Relaxed surfaces of VCoB3 (Cmcm)

Miller indices refer to the conventional cell with roughly a = 3.0 Å, b = 17.5 Å, c = 3.0 Å. A slab's termination, or an adsorbate's site, needn't be the most stable one. Unless it was free, the lattice is the bulk crystal's, which may come from another functional.

A (010) slab (12 B, 4 Co and 4 V atoms), relaxed in r2SCAN:
20
Lattice="2.9649 0 0 0 2.9887 0 0 0 30.3396" pbc="T T F"
Co 2.224 0 7.357
B 0.741 1.494 7.66
B 2.224 1.494 8.641
V 0.741 0 9.531
B 2.224 1.494 10.386
B 0.741 1.494 11.257
V 2.224 0 12.129
B 0.741 1.494 12.995
B 2.224 1.494 13.946
Co 0.741 0 14.372
Co 2.224 1.494 15.967
B 0.741 0 16.393
B 2.224 0 17.345
V 0.741 1.494 18.211
B 2.224 0 19.083
B 0.741 0 19.954
V 2.224 1.494 20.808
B 0.741 0 21.699
B 2.224 0 22.679
Co 0.741 1.494 22.982

A (131) slab (36 B, 12 Co and 12 V atoms), relaxed in r2SCAN:
60
Lattice="4.2099 0 0 1.0272 9.2439 0 0 0 25.2862" pbc="T T F"
B 2.738 1.673 7.377
B 2.691 8.001 7.371
B 1.58 5.193 7.49
Co 0.501 2.046 7.577
B 1.619 0.396 7.668
V 4.719 8.834 7.729
V 3.662 6.036 7.842
B 1.562 6.845 7.814
Co 2.624 3.561 8.015
B 0.51 3.995 7.994
B 0.595 0.934 9.198
B 4.786 7.296 9.291
Co 2.63 1.335 9.437
B 3.724 4.498 9.421
V 2.674 8.1 9.631
V 1.612 5.334 9.759
B 4.77 8.934 9.9
Co 0.56 2.859 9.98
B 3.721 6.136 10.018
B 2.66 3.255 10.081
B 2.705 0.23 11.23
B 2.685 6.595 11.312
Co 0.588 0.624 11.37
B 1.628 3.786 11.412
V 4.782 7.407 11.603
V 3.737 4.604 11.714
Co 2.69 2.14 11.937
B 2.678 8.229 11.893
B 1.633 5.418 11.997
B 0.583 2.528 12.07
B 1.639 8.771 13.217
B 4.8 5.88 13.289
Co 3.743 9.158 13.349
B 3.755 3.07 13.394
V 2.696 6.694 13.572
V 1.651 3.892 13.683
Co 0.608 1.43 13.917
B 4.804 7.512 13.874
B 3.748 4.704 13.975
B 2.701 1.824 14.056
B 3.772 8.044 15.205
B 2.711 5.162 15.268
Co 1.662 8.439 15.306
B 1.662 2.365 15.386
V 4.82 5.964 15.527
V 3.759 3.198 15.655
Co 2.776 0.72 15.85
B 2.709 6.801 15.865
B 1.647 4.003 15.995
B 0.601 1.121 16.088
B 1.713 7.304 17.292
Co 3.809 7.738 17.272
V 2.771 5.263 17.444
B 0.661 4.454 17.472
B 3.786 1.659 17.618
V 1.714 2.465 17.557
Co 0.694 0.008 17.709
B 4.852 6.106 17.796
B 2.668 0.381 17.91
B 3.741 3.298 17.915

A (111) slab (30 B, 10 Co and 10 V atoms), relaxed in r2SCAN with the first 17 atoms held:
50
Lattice="4.2099 0 0 -1.0609 8.7515 0 0 0 24.5801" pbc="T T F"
B -0.488 5.901 10.823
V 1.617 6.767 10.928
B -0.488 7.623 11.031
B 0.573 2.403 11.459
Co 2.677 2.824 11.51
Co 0.573 4.409 11.702
B 2.677 4.83 11.753
B 2.677 8.361 12.181
V 1.633 0.466 12.285
B 3.738 1.331 12.389
B 1.633 5.648 12.912
V -0.471 6.514 13.017
B 1.633 7.37 13.121
B 2.694 2.15 13.549
Co 0.589 2.571 13.6
Co 2.694 4.156 13.792
B 0.589 4.577 13.843
B 0.605 2.924 7.377
Co 2.57 3.333 7.514
Co 0.453 4.845 7.694
B 2.702 5.283 7.651
B 3.751 0.097 8.037
B 3.699 1.755 7.968
V 1.556 0.984 8.205
B 1.585 6.194 8.589
B 1.561 7.884 8.799
V -0.558 7.037 8.869
B 2.68 2.612 9.339
Co 0.502 3.05 9.476
B 0.57 5.101 9.649
Co 2.627 4.664 9.667
B 0.567 8.595 10.081
V 3.723 0.706 10.216
B 1.615 1.573 10.3
V 3.759 0.2 14.343
B 0.588 8.114 14.271
B 1.642 1.085 14.491
B -0.476 5.403 14.991
V 1.636 6.296 15.054
B -0.482 7.141 15.214
Co 2.746 2.304 15.661
B 0.646 1.894 15.771
Co 0.639 3.924 15.844
B 2.733 4.3 16.068
V 0.632 8.674 16.372
B 3.781 0.821 16.527
B 2.741 7.896 16.609
V -0.431 6.013 17.027
B 1.663 5.181 17.063
B 1.627 6.816 17.272

A (101) slab (60 B, 20 Co and 20 V atoms), relaxed in r2SCAN with the first 30 atoms held:
100
Lattice="4.2099 0 0 0 17.376 0 0 0 25.0843" pbc="T T F"
B 0.505 0.435 11.49
V 2.61 1.298 11.49
B 0.505 2.17 11.49
B 2.61 6.518 11.49
V 0.505 7.39 11.49
B 2.61 8.253 11.49
B 2.61 11.81 11.49
Co 0.505 12.234 11.49
Co 2.61 13.83 11.49
B 0.505 14.254 11.49
B 1.549 3.122 12.542
Co 3.654 3.546 12.542
Co 1.549 5.142 12.542
B 3.654 5.566 12.542
B 3.654 9.124 12.542
V 1.549 9.986 12.542
B 3.654 10.858 12.542
B 1.549 15.206 12.542
V 3.654 16.078 12.542
B 1.549 16.941 12.542
B 2.593 0.435 13.595
V 0.488 1.298 13.595
B 2.593 2.17 13.595
B 0.488 6.518 13.595
V 2.593 7.39 13.595
B 0.488 8.253 13.595
B 0.488 11.81 13.595
Co 2.593 12.234 13.595
Co 0.488 13.83 13.595
B 2.593 14.254 13.595
B 2.645 6.548 7.317
B 2.607 8.197 7.303
V 0.547 7.369 7.45
B 3.722 9.19 8.084
B 3.716 5.562 8.197
B 1.542 16.874 8.348
B 1.521 3.168 8.408
Co 1.626 5.16 8.389
V 1.613 9.936 8.418
B 3.7 10.844 8.373
B 1.583 15.222 8.366
Co 3.768 3.595 8.486
V 3.707 16.043 8.501
B 2.656 0.426 9.208
B 2.639 2.135 9.208
B 0.564 11.817 9.255
B 2.655 14.24 9.251
V 0.561 1.257 9.404
B 0.504 6.521 9.403
V 2.618 7.417 9.442
B 0.499 8.275 9.381
Co 2.664 12.211 9.41
Co 0.56 13.836 9.431
B 3.657 3.101 10.399
B 1.578 5.567 10.43
B 1.567 9.128 10.437
B 1.559 10.864 10.427
B 3.653 16.954 10.442
Co 1.601 3.541 10.468
Co 3.678 5.159 10.469
V 3.677 9.968 10.468
B 3.655 15.202 10.451
V 1.564 16.097 10.491
B 3.626 3.126 14.646
Co 1.525 3.531 14.61
Co 3.601 5.145 14.606
V 3.639 9.978 14.625
B 1.531 10.849 14.647
B 1.545 5.579 14.677
B 1.543 9.105 14.658
B 3.633 15.212 14.663
V 1.533 16.082 14.663
B 3.633 16.943 14.663
V 2.572 1.286 15.644
Co 0.418 12.22 15.646
B 0.485 0.428 15.701
B 0.483 2.181 15.677
V 0.418 7.409 15.677
B 2.596 11.768 15.725
Co 2.541 13.851 15.662
B 0.488 14.286 15.729
B 2.538 8.246 15.842
B 2.558 6.541 15.862
Co 1.426 5.099 16.597
Co 3.568 3.54 16.687
B 3.675 5.521 16.67
B 3.666 9.112 16.718
V 1.474 10.013 16.656
V 3.576 16.13 16.739
B 1.477 3.136 16.883
B 1.502 15.254 16.922
B 1.481 16.961 16.94
B 3.614 10.752 16.984
V 0.433 1.348 17.637
Co 2.488 12.267 17.623
Co 0.373 13.791 17.63
B 0.522 11.844 17.709
B 2.622 14.225 17.73
B 2.596 0.516 17.789
B 2.552 2.167 17.768

A (151) slab (36 B, 12 Co and 12 V atoms), relaxed in r2SCAN:
60
Lattice="4.2099 0 0 -1.0946 10.1574 0 0 0 24.9099" pbc="T T F"
B -0.53 5.255 7.325
Co 0.492 3.565 7.679
B 2.609 4.027 7.672
B 0.585 8.032 7.745
V 1.554 6.013 7.828
B -0.547 6.818 7.954
B 2.787 0.712 8.26
V 2.622 8.785 8.252
B 0.551 9.581 8.344
Co 0.527 1.05 8.546
Co 2.686 2.52 9.119
B 1.603 4.237 9.118
B 0.572 2.812 9.497
B 2.671 6.98 9.496
V -0.51 4.987 9.593
B 1.605 5.715 9.998
V 0.554 7.707 9.985
B -0.483 9.812 9.955
Co 2.643 0.033 10.24
B 2.654 8.472 10.405
B 3.707 3.11 10.863
Co 0.569 1.392 11.084
B 2.669 1.751 11.277
V 1.617 3.858 11.327
B 0.563 5.902 11.347
B -0.491 4.601 11.777
V 2.67 6.647 11.786
B 1.615 8.74 11.814
Co -0.502 9.102 12.027
B 0.56 7.391 12.229
B 1.629 2.019 12.681
Co 2.691 0.308 12.882
B 0.574 0.67 13.095
V 3.729 2.763 13.124
B 2.68 4.809 13.133
B 1.627 3.508 13.563
V 0.573 5.552 13.583
B -0.48 7.659 13.633
Co 1.62 8.018 13.826
B 2.692 6.3 14.047
B 3.745 0.938 14.505
Co -0.454 9.377 14.669
V 1.635 1.704 14.925
B 0.584 3.695 14.912
B 1.577 9.756 14.955
V 2.699 4.423 15.317
B 3.728 2.43 15.414
B 1.617 6.599 15.413
B 0.586 5.173 15.792
Co -0.497 6.89 15.791
Co 1.662 8.361 16.364
B -0.598 8.699 16.65
B 0.543 9.987 16.566
V 3.777 0.625 16.658
B 2.736 2.593 16.956
V 0.635 3.397 17.082
B 1.604 1.378 17.165
B -0.42 5.384 17.238
Co 1.697 5.845 17.231
B 2.72 4.155 17.585

A (170) slab (36 B, 12 Co and 12 V atoms), relaxed in r2SCAN:
60
Lattice="2.9649 0 0 0 13.5979 0 0 0 25.0918" pbc="T T F"
B 2.224 10.009 7.427
B 0.741 6.063 7.482
B 2.224 2.134 7.567
Co 2.224 0.087 7.721
V 2.224 7.696 7.836
B 0.741 9.33 7.801
B 0.741 1.444 7.947
V 0.741 3.742 7.892
B 2.224 5.431 7.892
Co 0.741 11.349 7.936
B 2.224 12.334 9.145
B 2.224 4.399 9.403
B 0.741 8.33 9.35
Co 2.224 2.384 9.583
V 0.741 6.073 9.737
V 2.224 10 9.691
Co 0.741 0.158 9.808
B 0.741 11.717 9.908
B 2.224 7.761 10.031
B 0.741 3.763 10.153
B 2.224 1.041 11.067
B 0.741 10.628 11.269
Co 2.224 4.634 11.449
B 2.224 6.658 11.365
V 2.224 12.329 11.534
Co 0.741 2.46 11.725
V 0.741 8.358 11.656
B 0.741 0.436 11.807
B 2.224 10.067 11.941
B 0.741 6.048 12.088
B 2.224 3.345 13.004
B 0.741 12.924 13.15
B 2.224 8.957 13.285
V 2.224 1.036 13.436
Co 2.224 6.934 13.367
Co 0.741 4.759 13.643
V 0.741 10.662 13.558
B 0.741 2.736 13.727
B 2.224 12.363 13.823
B 0.741 8.352 14.025
B 2.224 5.63 14.939
B 0.741 1.633 15.061
B 2.224 11.274 15.184
Co 2.224 9.235 15.284
V 2.224 3.32 15.354
V 0.741 12.991 15.4
Co 0.741 7.009 15.509
B 2.224 1.064 15.741
B 0.741 4.994 15.689
B 0.741 10.657 15.946
B 2.224 7.949 17.145
B 0.741 3.962 17.2
V 2.224 5.651 17.2
Co 2.224 11.642 17.156
B 2.224 0.063 17.29
V 0.741 1.697 17.256
Co 0.741 9.306 17.371
B 0.741 7.259 17.525
B 2.224 3.331 17.61
B 0.741 12.982 17.665
